Relaxed point defects in CuGa2Te4 (I-42m)

Each is one defect in a periodic cell, named by the atoms that it adds and removes. Nearby atoms may have rearranged, and its site needn't be the most stable one. Unless it was free, the lattice is the bulk crystal's, which may come from another functional.

One Cu vacancy (Cu7Ga16Te32, net moment 0.8 μB), relaxed in r2SCAN+rVV10:
55
Lattice="-11.4401 0 0 5.7201 5.7201 12.2872 0 22.8802 24.5745" pbc="T T T"
Cu -5.72 0 0
Te -1.228 1.228 1.478
Ga 0.036 2.85 3.104
Te -1.343 4.366 4.712
Cu -8.536 2.904 6.169
Te -4.336 4.336 7.487
Te 1.354 4.377 7.576
Ga -2.87 5.684 9.183
Ga -8.57 5.756 9.183
Ga -0.014 8.583 9.249
Te -4.492 6.948 10.809
Te 1.528 7.228 10.881
Te -7.228 9.912 10.881
Te -1.559 9.881 10.908
Cu -5.72 11.44 12.287
Cu 0 11.44 12.287
Te -1.528 7.228 13.694
Te -4.212 9.912 13.694
Te 1.559 9.881 13.667
Ga 0.014 8.583 15.326
Ga -8.583 11.426 15.326
Ga -2.857 11.454 15.326
Ga -5.756 14.31 15.392
Te -1.332 10.108 16.986
Te -4.377 12.794 16.999
Te 1.332 12.772 16.986
Te -1.354 15.817 16.999
Te -7.105 15.776 17.087
Cu -2.904 14.345 18.405
Cu 2.816 14.256 18.457
Te -1.384 12.825 19.774
Te 4.366 12.783 19.863
Te -4.388 15.828 19.875
Te 1.343 15.807 19.863
Te -7.052 18.492 19.875
Ga -0.036 14.29 21.47
Ga 2.863 17.146 21.536
Ga -2.863 17.174 21.536
Ga -5.706 20.017 21.536
Te -4.161 18.719 23.195
Te 1.508 18.688 23.168
Te -7.248 21.372 23.168
Te -1.508 18.688 25.981
Te 4.161 18.719 25.954
Te -4.192 21.372 25.981
Te 1.228 21.652 26.053
Ga -5.734 20.017 27.613
Ga -2.85 22.844 27.679
Ga 2.85 22.916 27.679
Te -4.366 24.224 29.286
Te 1.384 24.265 29.375
Cu -2.816 25.696 30.692
Te 4.377 24.234 32.15
Ga -5.684 25.75 33.757
Te 4.492 27.372 35.384
